Relaxed point defects in Al2BiAs (I-42d)

Each is one defect in a periodic cell, named by the atoms that it adds and removes. Nearby atoms may have rearranged, and its site needn't be the most stable one. Unless it was free, the lattice is the bulk crystal's, which may come from another functional.

Mn in place of one Al atom (Al23As12Bi12Mn, charge -1, atomic moments summing to 4.5 μB), relaxed in HSE06:
48
Lattice="3.0114 -9.0343 -5.9771 3.0114 9.0343 -5.9771 9.0343 -3.0114 5.9771" pbc="T T T"
Bi 6.025 0.037 -11.907
Bi 6.009 -2.976 -8.999
As 9.084 -0.068 -8.88
Al 4.522 -4.694 -7.504
Al 4.518 1.327 -7.478
Al 7.547 -1.324 -7.447
As 6.067 -5.951 -6.076
As 6.018 -0.004 -5.992
Bi 9.048 -3.023 -5.936
Mn 4.89 -7.516 -4.473
Al 7.305 -4.525 -4.495
Al 13.323 -4.496 -4.531
Al 4.713 -1.494 -4.486
Al 10.771 -1.497 -4.478
Al 7.33 1.508 -4.51
Al 4.719 4.538 -4.494
Bi 3.021 -6.043 -3.016
Bi 9.009 -6.043 -2.983
As 6.001 -3.017 -2.999
As 12.045 -3.013 -2.987
Bi 2.995 -0.003 -2.976
Bi 9.026 -0.009 -2.993
As 6.041 3.023 -3.031
Al 10.554 -10.359 -1.484
Al 7.55 -7.789 -1.461
Al 4.464 -4.313 -1.512
Al 10.534 -4.314 -1.504
Al 1.443 -1.693 -1.463
Al 7.496 -1.713 -1.492
Al 10.532 1.718 -1.499
Al 4.528 1.756 -1.531
Al 7.524 4.315 -1.501
As 9.078 -9.041 0.023
Bi 6.027 -6.017 -0.034
Bi 12.03 -6.027 0.005
As 2.997 -2.993 -0.009
As 9.024 -3.013 -0.018
Bi 5.979 0.005 0
Bi 12.02 -0.002 0.014
As 9.011 2.995 -0.012
Al 10.34 -7.538 1.546
Al 7.733 -4.522 1.484
Al 4.288 -1.522 1.529
Al 10.306 -1.509 1.506
Al 7.714 1.5 1.489
As 9.019 -6.017 2.98
Bi 6.033 -3.02 2.972
As 9.014 0.009 2.986

Mn in place of one Al atom (Al23As12Bi12Mn, charge +4, atomic moments summing to 2.5 μB), relaxed in HSE06:
48
Lattice="3.0114 -9.0343 -5.9771 3.0114 9.0343 -5.9771 9.0343 -3.0114 5.9771" pbc="T T T"
Bi 6.045 -3.024 -8.994
Bi 5.958 3.013 -8.966
As 9.061 -0.128 -8.86
Al 4.483 -4.692 -7.528
Al 4.503 1.223 -7.489
Al 7.493 -1.357 -7.438
As 6.009 -5.963 -6.075
Bi 9.09 -3.042 -5.959
As 6.033 -0.006 -5.981
Bi 3.049 2.989 -5.971
Bi 15.014 -2.983 -5.925
As 12.041 0.039 -5.921
Al 7.259 -4.532 -4.531
Al 13.308 -4.531 -4.469
Al 4.709 -1.485 -4.518
Al 10.776 -1.508 -4.481
Al 7.339 1.499 -4.526
Al 4.772 4.525 -4.525
Mn 4.914 -7.53 -4.444
Bi 8.992 -6.006 -2.989
As 6.015 -2.994 -3.035
As 12.018 -3.043 -2.976
Bi 3.02 0.038 -3.003
Bi 9.027 -0.012 -2.97
As 6.057 3.018 -3.022
As 12.043 3.046 -2.906
Bi 9.046 6.029 -2.922
Al 4.529 -4.288 -1.554
Al 4.52 1.769 -1.552
Al 10.532 -10.252 -1.47
Al 7.53 -7.78 -1.503
Al 10.49 -4.292 -1.5
Al 1.545 -1.663 -1.481
Al 7.504 -1.729 -1.519
Al 10.526 1.709 -1.485
Al 7.562 4.234 -1.5
Bi 6.031 -5.991 -0.013
Bi 12.027 -6.01 -0.008
As 3.038 -3.002 -0.017
As 8.988 -3.01 0.018
Bi 5.999 0.031 -0.023
As 9.024 2.974 0.041
Al 10.295 -7.448 1.495
Al 7.756 -4.532 1.506
Al 4.323 -1.504 1.473
Al 10.282 -1.5 1.466
Al 7.718 1.476 1.495
As 9.019 -0.002 2.989

Mn in place of one Al atom (Al23As12Bi12Mn, charge +2, atomic moments summing to 2.5 μB), loosely relaxed in HSE06:
48
Lattice="3.0114 -9.0343 -5.9771 3.0114 9.0343 -5.9771 9.0343 -3.0114 5.9771" pbc="T T T"
Bi 6.034 -3.005 -8.987
Bi 5.969 3.02 -8.958
As 9.048 -0.098 -8.875
Al 4.48 -4.704 -7.524
Al 4.484 1.239 -7.47
Al 7.509 -1.347 -7.419
As 6.002 -5.972 -6.045
Bi 15.014 -2.984 -5.962
As 6.025 -0.002 -5.974
As 12.047 0.007 -5.957
Bi 3.031 3.028 -5.99
Bi 9.033 3.014 -5.962
As 6.03 6.021 -5.966
Bi 9.05 -3.06 -5.945
Al 7.278 -4.531 -4.475
Al 13.299 -4.534 -4.478
Al 4.721 -1.5 -4.485
Al 10.74 -1.502 -4.48
Al 7.314 1.502 -4.48
Al 4.745 4.509 -4.483
Mn 4.872 -7.523 -4.436
Bi 9.03 -6.039 -2.996
As 6.023 -3.002 -2.998
As 12.023 -3.035 -2.995
Bi 3.011 0.017 -3.002
Bi 9.04 0.001 -2.992
As 6.027 3.006 -2.996
Bi 9.06 6.007 -2.965
Al 10.531 -10.254 -1.517
Al 7.525 -7.744 -1.488
Al 4.539 -4.29 -1.5
Al 10.507 -4.307 -1.504
Al 1.551 -1.699 -1.481
Al 7.521 -1.699 -1.501
Al 4.509 1.732 -1.516
Al 10.545 1.715 -1.508
Al 7.524 4.288 -1.499
Bi 12.047 -6.018 -0.008
As 9.029 -3.002 -0.024
Bi 6.006 0.013 -0.013
As 9.039 2.993 -0.021
Al 10.293 -7.478 1.474
Al 7.771 -4.503 1.476
Al 4.313 -1.492 1.485
Al 10.326 -1.515 1.467
Al 7.727 1.513 1.468
As 9.036 0.004 2.944
As 9.042 -5.986 3.021

Mn in place of one Al atom (Al23As12Bi12Mn, charge -2, atomic moments summing to 4.3 μB), relaxed in HSE06:
48
Lattice="3.0114 -9.0343 -5.9771 3.0114 9.0343 -5.9771 9.0343 -3.0114 5.9771" pbc="T T T"
Bi 6.017 0.033 -11.918
Bi 6.013 -2.969 -9.004
As 9.072 -0.054 -8.88
Al 4.526 -4.692 -7.504
Al 4.529 1.323 -7.469
Al 7.547 -1.313 -7.435
As 6.071 -5.95 -6.09
As 6.021 -0.003 -5.988
Bi 9.039 -3.032 -5.941
Mn 4.895 -7.518 -4.499
Al 7.289 -4.533 -4.484
Al 13.316 -4.492 -4.521
Al 4.725 -1.492 -4.475
Al 10.772 -1.512 -4.476
Al 7.327 1.508 -4.5
Al 4.711 4.534 -4.494
Bi 3.041 -6.056 -3.009
Bi 9.009 -6.045 -2.984
As 5.999 -3.017 -2.994
As 12.046 -3.011 -2.983
Bi 2.993 0 -2.981
Bi 9.03 -0.017 -3.002
As 6.043 3.031 -3.04
Al 10.554 -10.356 -1.487
Al 4.464 -4.307 -1.494
Al 10.535 -4.312 -1.496
Al 1.435 -1.695 -1.463
Al 7.497 -1.717 -1.484
Al 10.524 1.724 -1.497
Al 4.535 1.766 -1.534
Al 7.529 4.313 -1.498
Al 7.548 -7.797 -1.449
As 9.081 -9.051 0.022
Bi 6.025 -6.023 -0.037
Bi 12.035 -6.025 0.004
As 2.986 -2.986 -0.009
As 9.022 -3.02 -0.019
Bi 5.982 0.012 -0.007
Bi 12.011 -0.003 -0.002
As 9.014 2.999 -0.016
Al 7.734 -4.529 1.486
Al 4.277 -1.505 1.529
Al 10.297 -1.508 1.507
Al 7.726 1.505 1.493
Al 10.352 -7.55 1.551
As 9.02 -6.025 2.972
Bi 6.028 -3.014 2.959
As 9.018 0.01 2.983

V in place of one Al atom (Al23As12Bi12V, charge +2), relaxed in r2SCAN:
48
Lattice="3.0114 -9.0343 -5.9771 3.0114 9.0343 -5.9771 9.0343 -3.0114 5.9771" pbc="T T T"
Bi 6.08 0.043 -11.85
Bi 6.04 -3.028 -8.967
As 9.019 0.002 -8.972
Al 4.472 -4.727 -7.501
Al 4.48 1.255 -7.469
Al 7.5 -1.297 -7.449
As 5.938 -6.076 -5.957
Bi 9.01 -3.04 -5.984
As 6.017 0.015 -5.985
As 12.048 -0.006 -5.958
Bi 3.026 3.032 -6.004
As 6.04 5.999 -5.974
Bi 9.034 3.002 -5.941
Al 7.277 -4.534 -4.457
Al 4.735 -1.494 -4.492
Al 10.723 -1.506 -4.485
Al 7.289 1.502 -4.464
Al 4.747 4.503 -4.487
V 4.755 -7.53 -4.437
Al 13.295 -4.57 -4.441
Bi 3.034 -6.052 -3.057
Bi 9.047 -6.018 -3
As 6.016 -2.994 -3.001
As 12.031 -3.014 -3.017
Bi 2.997 0.009 -3.02
Bi 9.029 0.006 -2.997
As 6.005 3.011 -2.981
Bi 9.043 6.018 -2.963
Al 10.535 -10.286 -1.497
Al 7.545 -7.712 -1.482
Al 4.577 -4.288 -1.482
Al 10.527 -4.285 -1.502
Al 1.572 -1.727 -1.492
Al 7.535 -1.72 -1.506
Al 4.507 1.698 -1.517
Al 10.537 1.722 -1.51
Al 7.513 4.292 -1.494
Bi 12.05 -6.004 -0.016
As 9.03 -3.007 -0.016
Bi 6.041 0.017 -0.023
As 9.043 3.01 -0.023
Al 10.291 -7.46 1.459
Al 7.764 -4.496 1.487
Al 4.332 -1.492 1.452
Al 10.325 -1.504 1.459
Al 7.754 1.515 1.489
As 9.036 -5.989 3.018
As 9.035 -0.017 2.966

V in place of one Al atom (Al23As12Bi12V, atomic moments summing to 1.8 μB), loosely relaxed in r2SCAN:
48
Lattice="3.0114 -9.0343 -5.9771 3.0114 9.0343 -5.9771 9.0343 -3.0114 5.9771" pbc="T T T"
Bi 6.038 0.016 -11.899
Bi 6.019 -3.008 -8.975
As 9.055 -0.039 -8.918
Al 4.504 -4.727 -7.492
Al 7.52 -1.31 -7.45
Al 4.505 1.293 -7.479
As 6.03 -6.011 -6.021
Bi 9.034 -3.026 -5.966
As 6.016 0.004 -5.988
As 12.061 -0.006 -5.959
As 6.019 6.02 -5.981
V 4.811 -7.52 -4.454
Al 7.295 -4.522 -4.482
Al 13.316 -4.523 -4.488
Al 4.727 -1.5 -4.492
Al 10.752 -1.503 -4.478
Al 7.318 1.507 -4.498
Al 4.731 4.522 -4.489
Bi 3.005 -6.019 -3.016
Bi 9.028 -6.03 -2.99
As 6.013 -3.006 -2.999
As 12.037 -3.017 -2.995
Bi 3.005 -0.002 -2.998
Bi 9.03 0.004 -2.993
As 6.033 3.018 -3.015
Al 10.549 -10.324 -1.478
Al 7.546 -7.763 -1.476
Al 4.509 -4.3 -1.505
Al 10.53 -4.297 -1.5
Al 1.499 -1.708 -1.475
Al 7.52 -1.72 -1.499
Al 4.522 1.74 -1.531
Al 10.534 1.727 -1.497
Al 7.521 4.302 -1.498
Bi 6.03 -6.018 -0.01
Bi 12.039 -6.02 -0.012
As 9.027 -3.01 -0.012
Bi 6.01 0.009 -0.018
Bi 12.04 0.005 -0.006
As 9.025 3.007 -0.009
Al 10.31 -7.504 1.503
Al 7.743 -4.509 1.489
Al 4.3 -1.507 1.49
Al 10.318 -1.508 1.487
Al 7.736 1.504 1.49
As 9.022 -6.002 2.999
Bi 6.032 -3.009 2.998
As 9.024 -0.008 2.979

V in place of one Al atom (Al23As12Bi12V, charge -2, atomic moments summing to 2.9 μB), loosely relaxed in r2SCAN:
48
Lattice="3.0114 -9.0343 -5.9771 3.0114 9.0343 -5.9771 9.0343 -3.0114 5.9771" pbc="T T T"
Bi 6.017 -2.921 -9.04
As 9.034 -0.091 -8.777
Al 4.467 -4.645 -7.659
Al 4.558 1.295 -7.502
Al 7.571 -1.417 -7.347
As 5.994 -5.906 -6.297
As 6.021 -0.03 -5.977
As 6.01 6.057 -5.953
As 12.097 -0.039 -5.9
Bi 3.181 -8.847 -5.834
Bi 8.941 -3.191 -5.788
Al 13.377 -4.406 -4.586
Al 10.742 -1.562 -4.488
Al 4.697 -1.524 -4.507
Al 7.343 1.507 -4.529
Al 4.714 4.542 -4.494
V 5.196 -7.321 -4.372
Al 7.029 -4.815 -4.37
As 6.065 3.033 -3.063
Bi 3.083 -6.059 -3.024
Bi 9.019 -6.094 -2.971
As 5.961 -3.028 -2.995
As 12.048 -3.026 -2.982
Bi 2.973 -0.02 -3.029
Bi 9.023 -0.016 -2.995
Al 4.499 1.775 -1.631
Al 4.451 -4.294 -1.481
Al 10.516 -4.316 -1.514
Al 7.456 -1.718 -1.503
Al 10.537 1.724 -1.513
Al 7.499 4.338 -1.482
Al 10.61 -10.332 -1.444
Al 7.573 -7.846 -1.429
Al 1.444 -1.658 -1.418
Bi 6.054 -6.017 -0.039
Bi 12.017 -6.047 -0.032
As 8.995 -3.011 -0.033
Bi 5.935 0.043 -0.034
Bi 12.052 -0.01 -0.025
As 9.049 3.038 -0.038
Al 7.72 1.535 1.428
Al 7.728 -4.515 1.505
Al 10.3 -1.503 1.46
Al 10.36 -7.548 1.572
Al 4.26 -1.477 1.577
As 8.973 0.01 2.901
As 9.038 -5.998 3.001
Bi 6.046 -2.98 3.019

V in place of one Al atom (Al23As12Bi12V, charge -4, atomic moments summing to 2.8 μB), relaxed in r2SCAN:
48
Lattice="3.0114 -9.0343 -5.9771 3.0114 9.0343 -5.9771 9.0343 -3.0114 5.9771" pbc="T T T"
Bi 6.03 -2.877 -8.987
As 9.01 -0.061 -8.678
Al 4.544 -4.702 -7.614
Al 4.586 1.316 -7.512
Al 7.663 -1.452 -7.233
As 6.08 -5.903 -6.248
Bi 3.038 -3.058 -5.987
As 6.037 -0.02 -5.967
Bi 3.026 3.027 -6.006
Bi 3.093 -8.843 -5.908
Bi 8.893 -3.323 -5.642
Al 13.373 -4.412 -4.59
Al 10.755 -1.603 -4.621
V 5.15 -7.51 -4.461
Al 4.748 -1.54 -4.482
Al 7.359 1.535 -4.529
Al 4.712 4.583 -4.472
Al 6.534 -5.394 -3.829
Bi 3.123 -6.073 -3.068
Bi 9.079 -0.036 -3.064
As 6.09 3.07 -3.067
Bi 9.109 -6.055 -3.009
As 5.997 -3.045 -2.97
As 12.062 -2.992 -2.999
Bi 3.014 -0.025 -3.009
Al 4.527 1.803 -1.603
Al 10.548 -10.34 -1.536
Al 7.622 -7.788 -1.464
Al 10.588 -4.328 -1.503
Al 4.417 -4.25 -1.476
Al 7.526 -1.724 -1.523
Al 10.533 1.737 -1.538
Al 7.497 4.459 -1.486
Al 1.404 -1.638 -1.447
Bi 6.058 -5.985 -0.067
Bi 6.008 0.045 -0.074
As 9.044 3.067 -0.078
As 9.115 -9.053 0.043
As 9.05 -3.021 -0.039
As 2.944 -2.927 0.01
Al 4.074 -1.21 1.445
Al 7.773 1.53 1.405
Al 7.699 -4.456 1.507
Al 10.336 -1.51 1.468
Al 10.363 -7.556 1.573
Bi 5.921 -2.863 2.852
As 9.012 0.009 2.898
As 9.021 -5.988 2.955

V in place of one Al atom (Al23As12Bi12V, charge -3, atomic moments summing to 2.4 μB), relaxed in r2SCAN:
48
Lattice="3.0114 -9.0343 -5.9771 3.0114 9.0343 -5.9771 9.0343 -3.0114 5.9771" pbc="T T T"
Bi 6.021 -2.897 -8.978
As 9.01 0.008 -8.872
Al 4.549 -4.726 -7.594
Al 4.548 1.301 -7.478
Al 7.697 -1.396 -7.348
As 6.181 -5.848 -6.264
Bi 3.043 -3.06 -5.996
As 6.072 -0.021 -6.004
Bi 3.101 -8.878 -5.889
As 5.965 6.094 -5.95
Bi 8.869 -3.247 -5.685
Al 13.366 -4.436 -4.568
Al 10.75 -1.588 -4.61
V 5.013 -7.308 -4.496
Al 4.77 -1.538 -4.522
Al 7.362 1.522 -4.53
Al 4.701 4.568 -4.462
Al 6.537 -5.319 -3.812
As 6.092 3.052 -3.066
Bi 3.035 -6.04 -3.001
Bi 9.102 -6.028 -3.023
As 5.981 -3.012 -2.956
As 12.056 -2.993 -3.004
Bi 3.024 -0.039 -3.044
Bi 9.066 -0.037 -3.045
Al 4.535 1.768 -1.632
Al 10.571 -10.327 -1.491
Al 7.61 -7.785 -1.524
Al 10.586 -4.324 -1.508
Al 4.414 -4.244 -1.474
Al 7.51 -1.718 -1.503
Al 1.43 -1.642 -1.458
Al 10.528 1.729 -1.531
Al 7.467 4.414 -1.444
Bi 6.047 -6.007 -0.086
As 9.04 3.045 -0.057
As 9.088 -9.036 0.027
As 9.047 -3.02 -0.037
Bi 5.986 0.033 -0.041
Bi 12.04 0.011 -0.006
Al 7.762 1.522 1.431
Al 7.712 -4.493 1.474
Al 10.323 -1.513 1.479
Al 4.239 -1.425 1.542
Al 10.344 -7.534 1.551
As 9.011 0 2.922
As 9.021 -5.986 2.969
Bi 6.007 -2.963 2.962

V in place of one Al atom (Al23As12Bi12V, charge -1, atomic moments summing to 2.5 μB), loosely relaxed in r2SCAN:
48
Lattice="3.0114 -9.0343 -5.9771 3.0114 9.0343 -5.9771 9.0343 -3.0114 5.9771" pbc="T T T"
Bi 6.055 0.056 -11.864
Bi 6.006 -2.966 -9.018
As 9.003 -0.074 -8.873
Al 4.51 -4.672 -7.54
Al 4.53 1.302 -7.486
Al 7.522 -1.35 -7.416
As 6.088 -5.889 -6.134
As 6.009 -0.012 -5.974
As 6.011 6.022 -5.985
Bi 9.061 -3.039 -5.936
As 12.074 -0.011 -5.949
V 4.975 -7.474 -4.527
Al 7.303 -4.52 -4.485
Al 13.309 -4.485 -4.532
Al 4.714 -1.502 -4.476
Al 10.771 -1.506 -4.466
Al 7.33 1.508 -4.519
Al 4.717 4.53 -4.496
Bi 3.047 -6.08 -3.045
Bi 9.004 -6.055 -2.974
As 6.003 -3.019 -2.992
As 12.031 -3.025 -2.975
Bi 2.992 -0.004 -2.974
Bi 9.021 -0.003 -2.988
As 6.048 3.022 -3.043
As 12.032 3.027 -2.981
Al 4.535 1.764 -1.551
Al 10.571 -10.34 -1.462
Al 7.528 -7.819 -1.471
Al 4.469 -4.321 -1.519
Al 10.516 -4.31 -1.49
Al 7.496 -1.721 -1.488
Al 10.532 1.722 -1.495
Al 7.526 4.301 -1.504
Al 1.454 -1.695 -1.443
Bi 6.037 -6.02 -0.032
Bi 12.03 -6.026 0.002
As 9.015 -3.01 -0.003
Bi 5.974 0.005 -0.005
Bi 12.035 -0.009 -0.006
As 9.015 2.998 -0.011
Al 10.335 -7.538 1.546
Al 7.729 -4.516 1.496
Al 4.259 -1.512 1.536
Al 10.312 -1.505 1.498
Al 7.717 1.499 1.485
Bi 6.031 -2.998 2.998
As 9.014 0.004 2.977

V in place of one Al atom (Al23As12Bi12V, charge +1, atomic moments summing to 1.1 μB), loosely relaxed in r2SCAN:
48
Lattice="3.0114 -9.0343 -5.9771 3.0114 9.0343 -5.9771 9.0343 -3.0114 5.9771" pbc="T T T"
Bi 6.022 0.044 -11.88
Bi 6.031 -3.014 -8.975
Al 4.501 -4.729 -7.501
Al 7.52 -1.292 -7.464
Al 4.491 1.272 -7.466
As 6.005 -6.032 -5.99
Bi 9.031 -3.019 -5.99
As 6.019 0.006 -5.99
Bi 9.043 3.003 -5.965
V 4.782 -7.521 -4.453
Al 7.291 -4.51 -4.482
Al 13.308 -4.542 -4.476
Al 4.728 -1.495 -4.498
Al 10.743 -1.496 -4.492
Al 7.301 1.506 -4.486
Al 4.737 4.517 -4.494
As 6.048 -9.048 -2.984
Bi 2.986 -6.049 -3.043
Bi 9.039 -6.01 -3.004
As 6.014 -2.995 -3.005
As 12.041 -3.007 -3.018
Bi 3.007 0.014 -3.016
Bi 9.033 0.011 -3.003
As 6.023 3.024 -3.007
Al 10.548 -10.297 -1.504
Al 7.556 -7.74 -1.486
Al 4.547 -4.298 -1.505
Al 10.538 -4.281 -1.506
Al 1.538 -1.702 -1.486
Al 7.527 -1.714 -1.508
Al 4.517 1.734 -1.532
Al 10.534 1.732 -1.509
Al 7.522 4.304 -1.504
As 9.06 -9.034 0.015
Bi 12.047 -6.01 -0.026
As 3.017 -3.027 -0.013
As 9.031 -3.002 -0.022
Bi 6.021 0.016 -0.029
Bi 12.048 0.019 -0.023
As 9.032 3.012 -0.021
Al 10.305 -7.471 1.484
Al 7.752 -4.489 1.485
Al 4.322 -1.509 1.464
Al 10.322 -1.501 1.467
Al 7.742 1.513 1.479
As 9.027 -5.981 3.008
Bi 6.035 -3.005 3.004
As 9.036 -0.002 2.96

V in place of one Al atom (Al23As12Bi12V, charge +1, atomic moments summing to 1.2 μB), relaxed in HSE06:
48
Lattice="3.0114 -9.0343 -5.9771 3.0114 9.0343 -5.9771 9.0343 -3.0114 5.9771" pbc="T T T"
Bi 6.055 0.028 -11.874
Bi 6.03 -3.013 -8.987
As 9.045 -0.04 -8.94
Al 4.481 -4.706 -7.501
Al 7.504 -1.312 -7.451
Al 4.489 1.272 -7.478
As 6.006 -6.009 -6.013
Bi 9.028 -3.019 -5.968
As 6.016 0.014 -5.988
Al 7.3 -4.519 -4.477
Al 13.305 -4.536 -4.473
Al 4.727 -1.495 -4.493
Al 10.746 -1.491 -4.49
Al 7.315 1.509 -4.485
Al 4.739 4.515 -4.495
V 4.81 -7.506 -4.449
Bi 2.988 -6.02 -3.029
Bi 9.038 -6.02 -3.006
As 6.023 -2.997 -3.009
As 12.024 -3.016 -3.006
Bi 3.007 0.013 -3.019
Bi 9.032 0.002 -3.002
As 6.023 3.018 -3
Al 10.548 -10.298 -1.495
Al 7.54 -7.716 -1.498
Al 4.554 -4.309 -1.513
Al 10.527 -4.305 -1.504
Al 1.545 -1.692 -1.489
Al 7.527 -1.707 -1.506
Al 4.516 1.717 -1.526
Al 10.54 1.722 -1.515
Al 7.519 4.312 -1.498
As 9.039 -9.025 -0.007
Bi 6.026 -6.015 0.007
Bi 12.047 -6.004 -0.011
As 3.02 -3.028 -0.021
As 9.031 -3.006 -0.026
Bi 6.027 0.021 -0.023
Bi 12.048 0.017 -0.016
As 9.034 3.007 -0.024
Al 10.304 -7.478 1.465
Al 7.756 -4.501 1.479
Al 4.319 -1.5 1.451
Al 10.323 -1.505 1.468
Al 7.735 1.516 1.482
As 9.042 -5.986 3.005
Bi 6.039 -3.006 2.994
As 9.031 -0.003 2.964

V in place of one Al atom (Al23As12Bi12V, atomic moments summing to 1.9 μB), relaxed in HSE06:
48
Lattice="3.0114 -9.0343 -5.9771 3.0114 9.0343 -5.9771 9.0343 -3.0114 5.9771" pbc="T T T"
Bi 6.037 0.024 -11.89
Bi 6.012 -3.01 -8.982
As 9.056 -0.038 -8.913
Al 4.502 -4.717 -7.488
Al 7.521 -1.32 -7.454
Al 4.507 1.302 -7.478
As 6.034 -6.005 -6.027
Bi 9.03 -3.022 -5.955
As 6.019 0.002 -5.991
V 4.811 -7.521 -4.456
Al 7.3 -4.525 -4.481
Al 13.322 -4.52 -4.493
Al 4.723 -1.498 -4.492
Al 10.753 -1.499 -4.481
Al 7.321 1.508 -4.496
Al 4.728 4.525 -4.491
Bi 3.01 -6.031 -3.021
Bi 9.026 -6.032 -2.992
As 6.014 -3.007 -3
As 12.04 -3.013 -2.997
Bi 3.004 -0.005 -2.997
Bi 9.03 -0.002 -2.994
As 6.03 3.018 -3.011
Al 10.554 -10.335 -1.48
Al 7.546 -7.754 -1.475
Al 4.508 -4.311 -1.51
Al 10.535 -4.308 -1.504
Al 1.492 -1.695 -1.473
Al 7.514 -1.712 -1.494
Al 4.521 1.729 -1.526
Al 10.539 1.72 -1.501
Al 7.521 4.311 -1.496
As 9.057 -9.04 0.01
Bi 6.028 -6.016 -0.008
Bi 12.037 -6.018 -0.004
As 3.009 -3.011 -0.012
As 9.03 -3.013 -0.018
Bi 6.004 0.01 -0.008
Bi 12.032 0.002 0.005
As 9.025 3.002 -0.013
Al 10.321 -7.513 1.505
Al 7.741 -4.505 1.49
Al 4.297 -1.506 1.491
Al 10.316 -1.512 1.494
Al 7.729 1.505 1.49
As 9.03 -6.002 2.992
Bi 6.028 -3.006 2.988
As 9.022 -0.003 2.981

V in place of one Al atom (Al23As12Bi12V, charge -1, atomic moments summing to 2.5 μB), relaxed in HSE06:
48
Lattice="3.0114 -9.0343 -5.9771 3.0114 9.0343 -5.9771 9.0343 -3.0114 5.9771" pbc="T T T"
Bi 6.004 -2.96 -9.03
As 9.019 -0.095 -8.847
Al 4.502 -4.655 -7.548
Al 4.532 1.318 -7.488
Al 7.523 -1.366 -7.413
As 6.077 -5.875 -6.147
As 6.012 -0.011 -5.98
Bi 3.047 -8.966 -5.879
Bi 9.059 -3.039 -5.917
V 4.994 -7.485 -4.51
Al 7.304 -4.524 -4.486
Al 13.32 -4.476 -4.544
Al 4.707 -1.498 -4.479
Al 10.775 -1.498 -4.47
Al 7.336 1.506 -4.515
Al 4.718 4.535 -4.499
Bi 3.056 -6.09 -3.055
Bi 8.996 -6.061 -2.973
As 5.998 -3.019 -2.994
As 12.038 -3.019 -2.98
Bi 2.99 -0.008 -2.971
Bi 9.024 -0.011 -2.988
As 6.048 3.023 -3.04
Al 10.573 -10.356 -1.463
Al 7.53 -7.817 -1.463
Al 4.458 -4.333 -1.525
Al 10.521 -4.318 -1.499
Al 7.488 -1.712 -1.484
Al 10.536 1.716 -1.497
Al 4.527 1.765 -1.548
Al 7.527 4.313 -1.503
Al 1.439 -1.685 -1.44
As 9.077 -9.04 0.026
Bi 6.033 -6.021 -0.036
Bi 12.022 -6.025 0.007
As 3.002 -3.003 -0.015
As 9.017 -3.012 -0.011
Bi 5.959 0.009 0.004
Bi 12.028 -0.01 0.005
As 9.015 2.997 -0.014
Al 7.728 -4.519 1.493
Al 4.261 -1.518 1.545
Al 10.31 -1.508 1.505
Al 7.707 1.503 1.485
Al 10.35 -7.548 1.556
As 9.025 -6.012 2.988
Bi 6.036 -3.003 2.984
As 9.006 0.007 2.977

V in place of one Al atom (Al23As12Bi12V, charge +2), relaxed in HSE06:
48
Lattice="3.0114 -9.0343 -5.9771 3.0114 9.0343 -5.9771 9.0343 -3.0114 5.9771" pbc="T T T"
Bi 6.076 0.058 -11.836
Bi 6.039 -3.041 -8.966
As 9.009 -0.004 -8.971
Al 4.459 -4.721 -7.493
Al 4.483 1.247 -7.47
Al 7.486 -1.309 -7.448
As 5.942 -6.071 -5.96
Bi 9.002 -3.033 -5.979
As 6.016 0.013 -5.98
As 12.038 -0.003 -5.972
Bi 3.026 3.027 -6.002
As 6.04 5.992 -5.983
Bi 9.034 3.009 -5.93
Al 4.728 -1.496 -4.489
Al 10.718 -1.504 -4.488
Al 7.298 1.501 -4.459
Al 4.742 4.498 -4.486
V 4.766 -7.528 -4.443
Al 13.302 -4.568 -4.43
Al 7.285 -4.536 -4.45
Bi 3.024 -6.064 -3.065
Bi 9.047 -6.022 -3.002
As 6.02 -2.992 -3.002
As 12.025 -3.013 -3.015
Bi 3.002 0.011 -3.026
Bi 9.03 0.003 -2.996
As 6.007 3.01 -2.975
Bi 9.042 6.02 -2.961
Al 10.536 -10.277 -1.501
Al 7.536 -7.696 -1.488
Al 4.585 -4.306 -1.493
Al 10.528 -4.296 -1.503
Al 1.581 -1.709 -1.49
Al 7.532 -1.709 -1.502
Al 4.506 1.685 -1.515
Al 10.542 1.712 -1.51
Al 7.512 4.301 -1.486
Bi 12.049 -6.001 -0.013
As 9.031 -3.008 -0.022
Bi 6.04 0.026 -0.019
As 9.05 3.012 -0.023
Al 10.296 -7.465 1.444
Al 4.332 -1.491 1.44
Al 7.766 -4.494 1.491
Al 10.33 -1.508 1.457
Al 7.75 1.52 1.486
As 9.049 -5.99 3.023
As 9.038 -0.013 2.959

V in place of one Al atom (Al23As12Bi12V, charge -2, atomic moments summing to 2.9 μB), relaxed in HSE06:
48
Lattice="3.0114 -9.0343 -5.9771 3.0114 9.0343 -5.9771 9.0343 -3.0114 5.9771" pbc="T T T"
Bi 6.014 -2.909 -9.051
As 9.038 -0.096 -8.779
Al 4.465 -4.632 -7.655
Al 4.551 1.316 -7.5
Al 7.583 -1.426 -7.35
As 6.012 -5.891 -6.313
As 6.031 -0.023 -5.992
As 12.105 -0.033 -5.911
Bi 3.178 -8.836 -5.808
Bi 8.934 -3.196 -5.764
Al 13.377 -4.402 -4.6
Al 10.74 -1.56 -4.507
Al 4.707 -1.518 -4.512
Al 7.35 1.506 -4.527
Al 4.714 4.549 -4.497
V 5.203 -7.317 -4.387
Al 7.037 -4.817 -4.366
As 6.069 3.037 -3.061
Bi 3.087 -6.08 -3.04
Bi 9.025 -6.095 -2.973
As 5.959 -3.03 -2.991
As 12.052 -3.016 -2.992
Bi 2.974 -0.032 -3.023
Bi 9.031 -0.025 -3
Al 4.507 1.764 -1.629
Al 4.437 -4.312 -1.49
Al 10.53 -4.319 -1.516
Al 7.458 -1.71 -1.5
Al 10.537 1.722 -1.515
Al 7.494 4.355 -1.472
Al 10.608 -10.36 -1.438
Al 7.57 -7.84 -1.437
Al 1.425 -1.64 -1.406
Bi 6.049 -6.019 -0.049
Bi 12.011 -6.048 -0.012
As 2.999 -2.967 0.016
As 8.999 -3.017 -0.036
Bi 5.927 0.034 -0.021
Bi 12.035 -0.005 -0.009
As 9.041 3.033 -0.037
Al 7.716 1.523 1.43
Al 7.718 -4.514 1.505
Al 10.299 -1.509 1.47
Al 10.36 -7.56 1.586
Al 4.261 -1.483 1.583
As 8.969 0.003 2.916
As 9.04 -5.992 2.997
Bi 6.038 -2.983 3.007
